Relaxed point defects in In2ZnSnN4 (I-4)

Each is one defect in a periodic cell, named by the atoms that it adds and removes. Nearby atoms may have rearranged, and its site needn't be the most stable one. Unless it was free, the lattice is the bulk crystal's, which may come from another functional.

Zn in place of one In atom (In15N32Sn8Zn9, charge -1), loosely relaxed in r2SCAN+rVV10:
64
Lattice="-9.7462 0 0 0 -9.7462 0 -4.8731 -4.8731 9.6976" pbc="T T T"
Sn -2.446 -7.31 -0.001
N -3.678 -8.458 1.208
N -8.541 -8.44 1.219
N -6.072 -6.16 1.208
N -1.21 -6.176 1.22
N -8.522 -3.559 1.209
N -3.664 -3.575 1.215
N -6.087 -1.295 1.219
N -1.226 -1.313 1.211
In -7.313 -9.745 2.421
In -2.438 -9.746 2.419
Zn -9.748 -7.309 2.434
Zn -4.874 -7.309 2.423
In -7.311 -4.873 2.419
In -2.439 -4.872 2.42
Zn -9.747 -2.436 2.424
Zn -4.874 -2.435 2.413
N -8.625 -10.953 3.636
N -3.742 -10.97 3.626
N -10.89 -8.524 3.627
N -6.026 -8.508 3.636
N -8.607 -6.094 3.628
N -3.724 -6.108 3.637
N -10.872 -3.665 3.635
N -6.007 -3.647 3.625
Sn -4.877 -9.738 4.848
Sn -4.872 -4.88 4.848
In -12.177 -2.439 4.844
In -7.319 -2.434 4.842
Sn -9.74 -9.709 4.889
In -12.146 -7.3 4.896
In -7.349 -7.319 4.895
Sn -9.754 -4.91 4.889
N -10.979 -10.883 6.069
N -6.109 -10.875 6.07
N -8.58 -8.555 6.137
N -3.649 -8.613 6.073
N -10.913 -6.065 6.138
N -6.1 -6.006 6.072
N -8.515 -3.736 6.07
N -3.64 -3.745 6.072
In -9.748 -12.184 7.265
In -4.874 -12.182 7.267
Zn -12.154 -9.718 7.284
Zn -7.34 -9.719 7.261
Zn -9.746 -7.31 7.273
In -4.875 -7.31 7.272
Zn -12.153 -4.907 7.261
Zn -7.338 -4.901 7.284
N -10.997 -8.474 8.406
N -8.5 -6.14 8.405
N -11.051 -13.404 8.47
N -6.18 -13.409 8.473
N -13.315 -10.952 8.47
N -8.447 -10.96 8.469
N -6.174 -8.537 8.473
N -13.324 -6.081 8.473
In -9.757 -9.708 9.644
In -9.739 -4.91 9.645
Sn -12.178 -12.181 9.696
In -4.873 -9.738 9.696
Sn -12.148 -7.315 9.656
Sn -7.346 -7.301 9.655
In -4.877 -4.88 9.696

Sn in place of one N atom (In16N31Sn9Zn8, charge +1), loosely relaxed in r2SCAN+rVV10:
64
Lattice="-9.7462 0 0 0 -9.7462 0 -4.8731 -4.8731 9.6976" pbc="T T T"
Sn -7.29 -7.146 0.035
N -3.627 -8.431 1.215
N -1.278 -6.045 1.181
N -8.504 -3.556 1.224
N -3.735 -3.57 1.215
N -1.293 -1.468 1.202
N -5.999 -1.341 1.207
N -5.999 -6.103 1.269
Sn -8.974 -8.588 1.637
In -2.403 -9.778 2.353
Zn -4.833 -7.307 2.433
In -7.243 -4.795 2.444
In -2.528 -4.768 2.436
Zn -9.722 -2.452 2.428
Zn -4.825 -2.44 2.466
In -7.042 -10.005 2.681
Zn -10.057 -6.641 2.738
N -10.712 -8.496 3.485
N -3.674 -10.952 3.623
N -3.71 -6.084 3.638
N -10.889 -3.642 3.63
N -5.875 -8.524 3.702
N -8.562 -5.945 3.73
N -5.955 -3.62 3.692
N -8.556 -11.148 3.754
Sn -9.652 -9.783 4.839
In -12.136 -7.273 4.826
In -7.273 -7.319 4.813
In -12.155 -12.163 4.866
Sn -4.756 -9.754 4.906
Sn -4.832 -4.873 4.891
Sn -9.761 -4.755 4.948
In -7.239 -12.256 5.017
N -8.486 -8.595 6.048
N -3.519 -8.579 6.046
N -6.022 -10.862 6.101
N -10.945 -10.839 6.052
N -10.967 -5.986 6.079
N -6.089 -6.014 6.071
N -3.605 -3.721 6.094
N -8.556 -3.714 6.193
Zn -7.281 -9.747 7.246
In -4.849 -7.364 7.201
In -9.734 -7.306 7.242
Zn -7.354 -4.924 7.242
In -4.806 -12.167 7.314
In -9.77 -12.119 7.328
Zn -12.106 -9.694 7.261
Zn -12.172 -4.846 7.307
N -6.254 -13.368 8.344
N -13.278 -10.852 8.426
N -6.168 -8.529 8.431
N -13.31 -6.121 8.413
N -11.084 -13.352 8.531
N -8.422 -10.915 8.472
N -11.021 -8.494 8.471
N -8.463 -6.089 8.473
In -5.153 -5.116 9.418
In -9.74 -14.588 9.692
Sn -7.3 -12.173 9.67
In -14.591 -9.682 9.664
In -9.746 -9.726 9.671
Sn -7.389 -7.395 9.656
Sn -12.167 -7.287 9.695

Sn in place of one N atom (In16N31Sn9Zn8, charge +3), loosely relaxed in r2SCAN+rVV10:
64
Lattice="-9.7462 0 0 0 -9.7462 0 -4.8731 -4.8731 9.6976" pbc="T T T"
In -4.918 -4.919 0.018
N -5.992 -1.355 1.148
N -3.656 -8.437 1.209
N -6.33 -6.346 1.239
N -1.222 -6.118 1.183
N -3.673 -3.582 1.185
N -8.565 -3.514 1.179
N -1.156 -1.233 1.178
In -2.445 -9.762 2.391
Sn -7.702 -7.684 2.354
Zn -4.758 -7.321 2.428
In -2.461 -4.81 2.411
In -7.304 -4.676 2.396
Zn -4.778 -2.462 2.421
Zn -9.788 -2.43 2.395
Zn -10.229 -7.086 2.648
In -7.067 -10.266 2.674
N -3.737 -10.95 3.629
N -8.524 -6.095 3.623
N -3.734 -6.073 3.6
N -10.874 -3.652 3.615
N -5.98 -3.599 3.632
N -8.652 -11.099 3.709
N -10.936 -8.545 3.657
N -6.005 -8.488 3.683
Sn -9.719 -9.731 4.842
Sn -4.847 -4.855 4.841
In -12.163 -12.163 4.851
Sn -4.814 -9.738 4.914
In -2.492 -7.294 4.876
Sn -9.769 -4.851 4.875
In -7.303 -2.52 4.961
In -7.254 -7.29 5.168
N -10.95 -10.856 6.04
N -6.147 -10.836 6.045
N -10.953 -6.051 6.039
N -8.544 -8.626 6.123
N -3.64 -8.569 6.102
N -6.028 -5.935 6.148
N -8.513 -3.804 6.104
N -3.635 -3.716 6.056
In -4.928 -12.166 7.199
In -9.703 -12.138 7.22
Zn -12.131 -9.703 7.21
Zn -12.158 -4.892 7.191
Zn -7.317 -9.741 7.316
In -9.77 -7.318 7.315
In -4.84 -7.294 7.326
Zn -7.312 -4.877 7.333
N -10.974 -13.428 8.328
N -13.371 -10.847 8.291
N -6.193 -13.362 8.451
N -8.47 -10.944 8.5
N -11.048 -8.574 8.498
N -6.178 -8.514 8.468
N -8.452 -6.086 8.476
N -13.266 -6.045 8.453
Sn -12.368 -12.309 9.302
In -9.737 -14.571 9.649
In -14.57 -14.541 9.605
In -4.852 -9.727 9.645
Sn -12.177 -7.307 9.648
Sn -7.32 -12.172 9.684
Sn -7.3 -7.289 9.685

Sn in place of one N atom (In16N31Sn9Zn8, charge +5), loosely relaxed in r2SCAN+rVV10:
64
Lattice="-9.7462 0 0 0 -9.7462 0 -4.8731 -4.8731 9.6976" pbc="T T T"
N -3.53 -8.456 1.199
N -1.216 -6.276 1.238
N -6.037 -6.154 1.192
N -8.49 -3.596 1.199
N -3.639 -3.538 1.172
N -1.104 -1.379 1.168
N -6.037 -1.31 1.197
Sn -9.459 -7.455 2.273
In -2.402 -10.009 2.372
Zn -5.024 -7.327 2.398
In -7.227 -4.822 2.398
In -2.392 -4.644 2.436
Zn -9.646 -2.461 2.405
Zn -4.846 -2.46 2.421
In -7.163 -9.901 2.524
Zn -2.537 -7.319 2.514
N -10.874 -8.501 3.549
N -8.602 -10.966 3.624
N -3.704 -11.032 3.639
N -5.964 -8.542 3.622
N -8.526 -6.135 3.583
N -3.616 -6.107 3.617
N -5.947 -3.665 3.623
N -10.777 -3.611 3.635
Sn -4.799 -9.768 4.845
Sn -9.695 -4.888 4.828
Sn -4.822 -4.883 4.847
In -7.253 -2.456 4.849
Sn -9.713 -9.768 4.885
In -7.228 -7.34 4.89
In -12.126 -2.459 4.875
In -12.134 -7.272 5.134
N -6.049 -10.887 6.034
N -8.491 -8.606 6.047
N -6.024 -6.039 6.049
N -8.463 -3.774 6.034
N -10.957 -10.878 6.073
N -3.608 -8.648 6.107
N -10.854 -5.977 6.122
N -3.565 -3.786 6.053
In -9.704 -12.211 7.198
In -4.793 -12.187 7.18
Zn -7.262 -9.763 7.201
Zn -7.259 -4.912 7.199
Zn -12.118 -9.744 7.287
In -9.654 -7.313 7.301
In -4.851 -7.344 7.281
Zn -12.12 -4.871 7.274
N -6.063 -13.44 8.38
N -8.421 -10.961 8.39
N -6.157 -8.584 8.444
N -13.236 -6.099 8.448
N -10.995 -13.424 8.479
N -13.318 -10.96 8.464
N -10.985 -8.545 8.457
N -8.372 -6.046 8.464
Sn -7.273 -12.234 9.466
In -4.896 -4.996 9.547
Sn -12.052 -12.081 9.57
In -9.663 -9.744 9.643
Sn -7.269 -7.329 9.624
In -14.59 -9.722 9.671
Sn -12.126 -7.345 9.676
In -9.696 -4.895 9.684

Sn in place of one N atom (In16N31Sn9Zn8, charge -1), loosely relaxed in r2SCAN+rVV10:
64
Lattice="-9.7462 0 0 0 -9.7462 0 -4.8731 -4.8731 9.6976" pbc="T T T"
Sn -2.417 -7.314 0.001
In -9.73 -4.899 0.003
N -3.652 -8.458 1.204
N -5.966 -6.096 1.203
N -1.321 -6.061 1.239
N -8.52 -3.572 1.198
N -3.705 -3.568 1.229
N -5.973 -1.41 1.151
N -1.278 -1.411 1.209
Sn -8.784 -8.398 1.451
In -2.41 -9.753 2.394
Zn -4.851 -7.313 2.408
In -7.301 -4.888 2.394
Zn -9.737 -2.451 2.407
Zn -4.844 -2.477 2.45
In -7.085 -9.999 2.539
In -2.521 -4.802 2.464
Zn -10.115 -6.96 2.801
N -3.716 -10.987 3.614
N -6.009 -3.663 3.631
N -10.908 -3.621 3.637
N -8.594 -11.084 3.691
N -5.911 -8.55 3.656
N -3.76 -6.086 3.655
N -8.627 -5.953 3.723
N -11.036 -8.513 3.759
In -7.321 -7.333 4.749
Sn -9.728 -9.744 4.796
In -12.183 -12.165 4.878
Sn -4.806 -9.774 4.877
Sn -4.895 -4.875 4.878
Sn -9.773 -4.768 4.919
In -7.268 -2.487 4.911
In -2.521 -7.262 4.952
N -10.942 -10.862 6.048
N -8.496 -8.619 6.023
N -6.135 -6.045 6.044
N -6.063 -10.893 6.074
N -3.649 -8.628 6.106
N -10.973 -5.979 6.081
N -8.502 -3.721 6.117
N -3.652 -3.736 6.085
In -9.672 -12.11 7.239
Zn -7.29 -9.754 7.237
Zn -12.128 -9.705 7.229
In -4.948 -7.394 7.224
In -9.724 -7.309 7.212
Zn -7.351 -4.919 7.236
In -4.847 -12.179 7.317
Zn -12.18 -4.854 7.292
N -13.313 -6.194 8.337
N -10.944 -13.384 8.368
N -6.258 -13.403 8.372
N -13.276 -10.868 8.39
N -11.005 -8.522 8.428
N -8.399 -10.933 8.47
N -6.193 -8.575 8.483
N -8.443 -6.117 8.452
In -5.028 -5.094 9.463
Sn -12.021 -12.075 9.564
Sn -12.174 -7.326 9.646
In -9.699 -9.704 9.653
Sn -7.365 -7.374 9.686
In -9.734 -4.871 9.655

Sn in place of one N atom (In16N31Sn9Zn8, charge +2, atomic moments summing to 0.7 μB), loosely relaxed in r2SCAN+rVV10:
64
Lattice="-9.7462 0 0 0 -9.7462 0 -4.8731 -4.8731 9.6976" pbc="T T T"
Sn -7.292 -2.426 0
N -3.641 -8.429 1.214
N -1.296 -6.029 1.172
N -8.512 -3.556 1.224
N -3.711 -3.55 1.209
N -1.237 -1.392 1.209
N -5.999 -1.347 1.2
N -6.046 -6.142 1.258
Sn -8.963 -8.589 1.753
In -2.433 -9.767 2.368
Zn -4.846 -7.314 2.432
In -7.255 -4.798 2.44
In -2.534 -4.761 2.447
Zn -9.715 -2.458 2.443
Zn -4.823 -2.445 2.462
In -7.024 -10.056 2.702
Zn -10.079 -6.593 2.723
N -10.684 -8.508 3.451
N -3.682 -10.958 3.627
N -3.717 -6.093 3.628
N -10.884 -3.645 3.635
N -5.889 -8.529 3.693
N -8.562 -5.964 3.719
N -5.956 -3.629 3.679
N -8.56 -11.162 3.768
In -12.131 -7.271 4.817
In -7.272 -7.322 4.829
In -12.158 -12.169 4.869
Sn -9.65 -9.792 4.853
Sn -4.762 -9.754 4.907
Sn -4.835 -4.879 4.885
Sn -9.751 -4.762 4.951
In -7.235 -2.522 5.016
N -3.516 -8.581 6.038
N -6.038 -10.854 6.097
N -10.952 -10.843 6.055
N -8.49 -8.596 6.054
N -10.956 -6 6.072
N -6.087 -6.012 6.077
N -3.613 -3.727 6.093
N -8.542 -3.723 6.202
In -4.841 -7.365 7.196
In -4.818 -12.158 7.289
In -9.763 -12.121 7.32
Zn -12.102 -9.69 7.256
Zn -7.286 -9.737 7.253
In -9.729 -7.31 7.255
Zn -12.161 -4.856 7.282
Zn -7.344 -4.925 7.255
N -6.235 -13.355 8.38
N -13.303 -10.844 8.412
N -6.165 -8.513 8.432
N -13.292 -6.117 8.413
N -11.086 -13.364 8.514
N -8.433 -10.91 8.474
N -11.022 -8.504 8.477
N -8.457 -6.081 8.48
In -5.115 -5.098 9.374
In -9.745 -14.59 9.689
Sn -7.321 -12.159 9.68
Sn -12.183 -12.03 9.665
In -14.601 -9.674 9.664
In -9.747 -9.725 9.684
Sn -7.358 -7.361 9.661

Sn in place of one N atom (In16N31Sn9Zn8, charge +4, atomic moments summing to 0.7 μB), loosely relaxed in r2SCAN+rVV10:
64
Lattice="-9.7462 0 0 0 -9.7462 0 -4.8731 -4.8731 9.6976" pbc="T T T"
N -5.98 -1.376 1.143
N -3.652 -8.438 1.213
N -6.273 -6.286 1.233
N -1.226 -6.116 1.189
N -3.669 -3.585 1.199
N -8.561 -3.509 1.187
N -1.19 -1.269 1.216
Sn -7.671 -7.644 2.299
In -2.455 -9.76 2.411
Zn -4.743 -7.306 2.42
In -2.464 -4.82 2.424
In -7.301 -4.666 2.409
Zn -4.776 -2.468 2.433
Zn -9.792 -2.447 2.413
Zn -10.226 -7.095 2.642
In -7.085 -10.317 2.657
N -3.752 -10.944 3.636
N -6.078 -8.479 3.625
N -8.514 -6.125 3.607
N -3.741 -6.077 3.61
N -10.876 -3.661 3.625
N -5.979 -3.598 3.644
N -8.665 -11.099 3.72
N -10.927 -8.546 3.66
In -12.17 -12.164 4.85
Sn -9.727 -9.732 4.86
Sn -4.849 -9.739 4.899
In -2.487 -7.294 4.872
Sn -9.775 -4.866 4.874
Sn -4.848 -4.856 4.85
In -7.303 -2.521 4.966
In -7.274 -7.28 5.16
N -10.959 -6.051 6.046
N -10.961 -10.865 6.05
N -6.15 -10.839 6.055
N -8.544 -8.625 6.127
N -3.669 -8.562 6.077
N -6.032 -5.94 6.145
N -8.508 -3.826 6.101
N -3.632 -3.717 6.06
In -4.92 -12.174 7.2
In -9.683 -12.145 7.197
Zn -12.149 -9.684 7.181
Zn -12.163 -4.886 7.191
Zn -7.313 -9.736 7.317
In -9.767 -7.313 7.312
In -4.846 -7.29 7.323
Zn -7.302 -4.886 7.337
N -10.964 -13.44 8.337
N -13.393 -10.836 8.305
N -6.168 -13.364 8.477
N -8.464 -10.953 8.489
N -11.058 -8.579 8.478
N -6.176 -8.51 8.471
N -8.447 -6.088 8.477
N -13.261 -6.03 8.468
Sn -12.2 -12.141 9.256
Sn -12.171 -7.318 9.645
In -4.91 -4.903 9.596
In -9.722 -14.586 9.665
Sn -7.319 -12.167 9.69
In -9.756 -9.758 9.695
In -4.869 -9.711 9.669
Sn -7.313 -7.303 9.688

Sn in place of one Zn atom (In16N32Sn9Zn7, charge +2), relaxed in r2SCAN+rVV10:
64
Lattice="-9.7462 0 0 0 -9.7462 0 -4.8731 -4.8731 9.6976" pbc="T T T"
N -8.523 -8.458 1.211
N -3.666 -8.437 1.222
N -6.081 -6.176 1.225
N -1.225 -6.156 1.211
N -8.539 -3.566 1.219
N -3.672 -3.563 1.21
N -6.076 -1.305 1.212
N -1.209 -1.301 1.221
In -7.264 -9.789 2.442
In -2.482 -9.787 2.396
Sn -9.746 -7.307 2.42
Zn -4.873 -7.307 2.425
In -7.266 -4.826 2.397
In -2.483 -4.824 2.443
Zn -9.746 -2.433 2.418
Zn -4.872 -2.434 2.422
N -8.614 -10.97 3.619
N -3.742 -10.974 3.631
N -10.895 -8.532 3.633
N -6.005 -8.519 3.621
N -8.598 -6.083 3.632
N -3.741 -6.095 3.622
N -10.879 -3.644 3.617
N -6.004 -3.64 3.63
In -2.443 -12.181 4.85
In -7.303 -12.181 4.851
Sn -9.72 -9.781 4.884
Sn -4.873 -9.751 4.854
In -7.265 -7.327 4.886
In -2.481 -7.288 4.888
Sn -4.872 -4.865 4.854
Sn -9.772 -4.834 4.884
N -10.983 -10.878 6.071
N -6.106 -10.877 6.07
N -8.521 -8.6 6.068
N -3.647 -8.619 6.076
N -10.971 -6.014 6.067
N -6.099 -5.996 6.074
N -8.51 -3.737 6.073
N -3.641 -3.738 6.072
In -9.747 -12.181 7.266
In -4.873 -12.181 7.256
Zn -12.183 -9.741 7.275
Zn -7.306 -9.743 7.265
In -9.747 -7.308 7.279
In -4.873 -7.307 7.267
Zn -12.184 -4.87 7.266
Zn -7.309 -4.873 7.275
N -11.047 -13.412 8.468
N -6.166 -13.4 8.473
N -13.328 -10.959 8.472
N -8.447 -10.946 8.465
N -11.05 -8.536 8.468
N -6.185 -8.527 8.464
N -13.309 -6.084 8.464
N -8.444 -6.077 8.467
In -4.855 -9.698 9.648
In -4.892 -4.916 9.649
Sn -12.145 -12.155 9.657
Sn -7.347 -12.203 9.656
In -9.747 -9.738 9.686
Sn -12.177 -7.309 9.688
Sn -7.317 -7.306 9.688
In -9.746 -4.877 9.687

Sn in place of one In atom (In15N32Sn9Zn8, charge +1), relaxed in r2SCAN+rVV10:
64
Lattice="-9.7462 0 0 0 -9.7462 0 -4.8731 -4.8731 9.6976" pbc="T T T"
In -4.886 -9.735 0.006
In -4.864 -4.884 0.006
Sn -2.434 -2.453 0.008
Sn -7.315 -2.418 0.007
N -8.539 -8.444 1.214
N -3.667 -8.449 1.214
N -6.084 -6.171 1.216
N -1.211 -6.174 1.216
N -8.529 -3.571 1.213
N -3.672 -3.57 1.225
N -6.078 -1.302 1.227
N -1.219 -1.301 1.215
In -7.313 -9.741 2.419
In -2.443 -9.747 2.421
Zn -9.746 -7.308 2.411
Zn -4.874 -7.31 2.424
In -7.307 -4.872 2.421
In -2.438 -4.877 2.418
Zn -9.746 -2.436 2.424
Zn -4.875 -2.436 2.435
N -8.612 -10.96 3.632
N -3.739 -10.968 3.63
N -10.884 -8.513 3.618
N -6.016 -8.522 3.63
N -8.613 -6.101 3.62
N -3.735 -6.095 3.631
N -10.885 -3.657 3.63
N -6.012 -3.648 3.629
In -7.31 -12.181 4.848
Sn -9.765 -9.748 4.839
In -7.301 -7.298 4.837
In -2.449 -7.319 4.836
Sn -9.731 -4.868 4.839
In -2.44 -2.438 4.848
Sn -4.875 -9.747 4.852
Sn -4.875 -4.871 4.852
N -10.974 -10.879 6.07
N -6.111 -10.872 6.075
N -8.564 -8.568 6.104
N -3.646 -8.608 6.073
N -10.93 -6.05 6.103
N -6.104 -6.009 6.073
N -8.523 -3.738 6.072
N -3.638 -3.746 6.076
In -9.749 -12.182 7.268
In -4.874 -12.183 7.269
Zn -12.188 -9.752 7.257
Zn -7.304 -9.753 7.289
Sn -9.748 -7.31 7.269
In -4.876 -7.31 7.27
Zn -12.187 -4.871 7.284
Zn -7.307 -4.867 7.258
N -11.005 -8.487 8.441
N -8.49 -6.129 8.439
N -11.047 -13.407 8.469
N -6.184 -13.415 8.469
N -8.45 -10.957 8.47
N -13.311 -10.948 8.467
N -6.177 -8.532 8.472
N -13.319 -6.086 8.47
Sn -12.185 -12.183 9.693
Sn -7.31 -12.183 9.694
In -4.873 -9.748 9.692
In -4.876 -4.872 9.691

In in place of one N atom (In17N31Sn8Zn8, charge +2), loosely relaxed in r2SCAN+rVV10:
64
Lattice="-9.7462 0 0 0 -9.7462 0 -4.8731 -4.8731 9.6976" pbc="T T T"
N -1.329 -6.056 1.143
N -3.658 -8.455 1.196
N -6.078 -6.201 1.175
N -8.529 -3.577 1.189
N -3.708 -3.53 1.158
N -6.016 -1.365 1.168
N -1.183 -1.31 1.219
In -8.63 -8.132 2.041
In -2.464 -9.771 2.391
Zn -4.862 -7.334 2.395
In -7.289 -4.862 2.369
In -2.569 -4.746 2.41
Zn -9.728 -2.477 2.414
Zn -4.845 -2.467 2.434
In -7.068 -10.124 2.669
Zn -10.486 -6.76 2.808
N -8.634 -6.167 3.538
N -3.714 -10.999 3.625
N -10.879 -8.528 3.592
N -3.734 -6.106 3.598
N -10.881 -3.684 3.605
N -6.001 -3.679 3.612
N -8.608 -11.169 3.734
N -5.901 -8.561 3.653
Sn -9.683 -9.776 4.823
In -7.256 -7.36 4.848
Sn -4.861 -4.892 4.844
Sn -4.793 -9.777 4.902
In -2.499 -7.301 4.904
Sn -9.743 -4.862 4.866
In -7.262 -2.551 4.948
In -12.157 -2.451 4.852
N -10.955 -10.864 6.027
N -8.499 -8.618 6.046
N -10.956 -6.031 6.049
N -6.086 -10.893 6.063
N -3.621 -8.598 6.102
N -6.098 -6.018 6.055
N -8.515 -3.818 6.111
N -3.635 -3.754 6.059
In -9.724 -12.168 7.217
In -4.853 -12.183 7.248
Zn -12.111 -9.7 7.217
Zn -7.291 -9.747 7.245
In -9.712 -7.315 7.25
Zn -12.16 -4.877 7.237
In -4.881 -7.322 7.261
Zn -7.3 -4.922 7.279
N -13.334 -10.84 8.334
N -11.033 -13.394 8.407
N -6.172 -13.392 8.45
N -8.44 -10.956 8.423
N -11.016 -8.529 8.443
N -6.188 -8.522 8.45
N -13.283 -6.084 8.448
N -8.448 -6.075 8.468
Sn -12.185 -12.082 9.494
In -9.733 -9.751 9.642
In -4.869 -9.719 9.647
In -4.935 -4.962 9.554
In -9.759 -14.601 9.663
Sn -7.348 -12.187 9.657
Sn -12.162 -7.337 9.665
Sn -7.316 -7.302 9.666

In in place of one N atom (In17N31Sn8Zn8, charge +4), loosely relaxed in r2SCAN+rVV10:
64
Lattice="-9.7462 0 0 0 -9.7462 0 -4.8731 -4.8731 9.6976" pbc="T T T"
Sn -2.427 -2.417 0.001
N -5.978 -1.401 1.133
N -3.663 -8.438 1.218
N -6.174 -6.199 1.214
N -1.245 -6.119 1.199
N -3.647 -3.566 1.212
N -8.558 -3.516 1.2
N -1.2 -1.28 1.256
In -7.743 -7.674 2.155
In -2.467 -9.752 2.429
Zn -4.787 -7.309 2.411
In -2.476 -4.829 2.439
In -7.304 -4.7 2.417
Zn -9.791 -2.46 2.436
Zn -4.781 -2.473 2.44
In -7.091 -10.327 2.63
Zn -10.224 -7.084 2.658
N -3.763 -10.944 3.643
N -6.13 -8.514 3.572
N -8.546 -6.142 3.59
N -3.761 -6.092 3.612
N -10.883 -3.669 3.638
N -5.985 -3.606 3.642
N -8.664 -11.085 3.724
N -10.933 -8.542 3.673
In -12.181 -12.169 4.85
Sn -9.735 -9.731 4.874
Sn -4.887 -9.738 4.881
In -2.495 -7.288 4.881
Sn -9.766 -4.884 4.865
Sn -4.86 -4.861 4.852
In -7.295 -2.518 4.962
In -7.288 -7.286 5.071
N -10.969 -10.876 6.062
N -6.138 -10.856 6.077
N -8.533 -8.618 6.118
N -3.701 -8.557 6.065
N -10.968 -6.04 6.058
N -6.058 -5.96 6.12
N -8.497 -3.839 6.094
N -3.638 -3.724 6.063
In -9.657 -12.161 7.177
In -4.906 -12.193 7.225
Zn -12.173 -9.668 7.157
Zn -12.178 -4.882 7.206
Zn -7.306 -9.73 7.311
In -9.753 -7.302 7.3
In -4.868 -7.276 7.321
Zn -7.285 -4.896 7.339
N -13.391 -10.856 8.35
N -10.974 -13.434 8.356
N -6.134 -13.389 8.52
N -8.451 -10.962 8.477
N -11.057 -8.577 8.451
N -6.175 -8.509 8.481
N -8.443 -6.082 8.484
N -13.276 -6.025 8.487
Sn -12.002 -11.966 9.243
Sn -12.175 -7.335 9.639
In -9.723 -14.597 9.678
Sn -7.32 -12.177 9.696
In -9.705 -9.708 9.677
In -4.884 -9.709 9.695
In -4.896 -4.919 9.677

In in place of one N atom (In17N31Sn8Zn8, charge +3, atomic moments summing to 0.7 μB), loosely relaxed in r2SCAN+rVV10:
64
Lattice="-9.7462 0 0 0 -9.7462 0 -4.8731 -4.8731 9.6976" pbc="T T T"
Sn -2.426 -2.412 0.002
N -3.661 -8.437 1.22
N -6.193 -6.227 1.197
N -1.246 -6.115 1.194
N -3.656 -3.566 1.202
N -8.553 -3.525 1.198
N -5.98 -1.396 1.151
N -1.18 -1.265 1.238
In -7.817 -7.718 2.169
In -2.463 -9.755 2.421
Zn -4.811 -7.309 2.411
In -2.483 -4.821 2.432
In -7.295 -4.727 2.403
Zn -9.786 -2.461 2.429
Zn -4.788 -2.471 2.443
In -7.125 -10.289 2.629
Zn -10.245 -7.064 2.676
N -3.748 -10.953 3.644
N -6.076 -8.514 3.601
N -8.56 -6.129 3.593
N -3.755 -6.091 3.608
N -10.887 -3.669 3.634
N -5.983 -3.622 3.637
N -8.664 -11.123 3.742
N -10.938 -8.545 3.675
In -12.172 -12.167 4.858
Sn -9.721 -9.736 4.861
Sn -4.865 -9.732 4.883
In -2.497 -7.286 4.885
Sn -9.762 -4.87 4.87
Sn -4.854 -4.864 4.854
In -7.271 -7.293 5.048
In -7.284 -2.525 4.959
N -10.958 -10.866 6.059
N -6.133 -10.853 6.066
N -8.526 -8.614 6.108
N -3.682 -8.556 6.08
N -10.961 -6.039 6.055
N -6.057 -5.961 6.122
N -8.497 -3.83 6.102
N -3.635 -3.725 6.067
In -9.666 -12.152 7.194
In -4.905 -12.179 7.223
Zn -12.151 -9.666 7.171
Zn -12.166 -4.88 7.212
Zn -7.3 -9.727 7.302
In -9.741 -7.3 7.297
In -4.861 -7.277 7.323
Zn -7.286 -4.892 7.338
N -10.967 -13.422 8.349
N -13.388 -10.821 8.309
N -6.14 -13.382 8.507
N -8.443 -10.952 8.476
N -11.04 -8.565 8.458
N -6.176 -8.505 8.48
N -8.442 -6.076 8.49
N -13.268 -6.029 8.488
Sn -12.137 -12.062 9.281
Sn -12.166 -7.332 9.649
In -9.736 -14.59 9.679
Sn -7.322 -12.177 9.692
In -9.729 -9.738 9.686
In -4.876 -9.714 9.68
In -4.86 -4.874 9.673

In in place of one Zn atom (In17N32Sn8Zn7, charge +1), relaxed in r2SCAN+rVV10:
64
Lattice="-9.7462 0 0 0 -9.7462 0 -4.8731 -4.8731 9.6976" pbc="T T T"
N -8.487 -8.497 1.173
N -3.667 -8.439 1.22
N -6.08 -6.174 1.222
N -1.261 -6.115 1.172
N -8.538 -3.566 1.215
N -3.676 -3.559 1.212
N -6.072 -1.309 1.214
N -1.21 -1.301 1.217
In -7.274 -9.779 2.433
In -2.472 -9.778 2.406
In -9.747 -7.307 2.419
Zn -4.872 -7.307 2.425
In -7.276 -4.835 2.407
In -2.473 -4.835 2.432
Zn -9.745 -2.433 2.417
Zn -4.873 -2.434 2.423
N -8.613 -10.97 3.622
N -3.747 -10.978 3.63
N -6.005 -8.52 3.626
N -3.741 -6.094 3.626
N -10.88 -3.643 3.62
N -6 -3.636 3.63
N -10.935 -8.568 3.669
N -8.558 -6.047 3.669
In -2.443 -12.182 4.849
In -7.303 -12.18 4.851
Sn -9.739 -9.775 4.875
Sn -4.872 -9.751 4.855
In -7.276 -7.315 4.879
In -2.47 -7.3 4.88
Sn -4.874 -4.865 4.854
Sn -9.753 -4.839 4.875
N -10.984 -10.888 6.077
N -6.104 -10.878 6.074
N -8.522 -8.606 6.065
N -3.653 -8.619 6.082
N -10.969 -6.009 6.062
N -6.095 -5.995 6.08
N -8.51 -3.727 6.08
N -3.643 -3.737 6.075
In -9.747 -12.18 7.267
In -4.873 -12.181 7.265
Zn -12.183 -9.746 7.274
Zn -7.31 -9.742 7.266
In -9.746 -7.308 7.269
In -4.873 -7.307 7.267
Zn -12.179 -4.872 7.266
Zn -7.308 -4.869 7.275
N -11.037 -13.414 8.461
N -6.172 -13.399 8.476
N -13.322 -10.96 8.475
N -8.456 -10.945 8.458
N -11.048 -8.534 8.465
N -6.185 -8.522 8.458
N -13.309 -6.089 8.458
N -8.445 -6.079 8.464
Sn -12.15 -12.175 9.666
Sn -7.342 -12.185 9.665
In -9.747 -9.738 9.687
In -4.866 -9.71 9.655
Sn -12.176 -7.307 9.687
Sn -7.317 -7.308 9.688
In -9.746 -4.878 9.688
In -4.882 -4.904 9.657
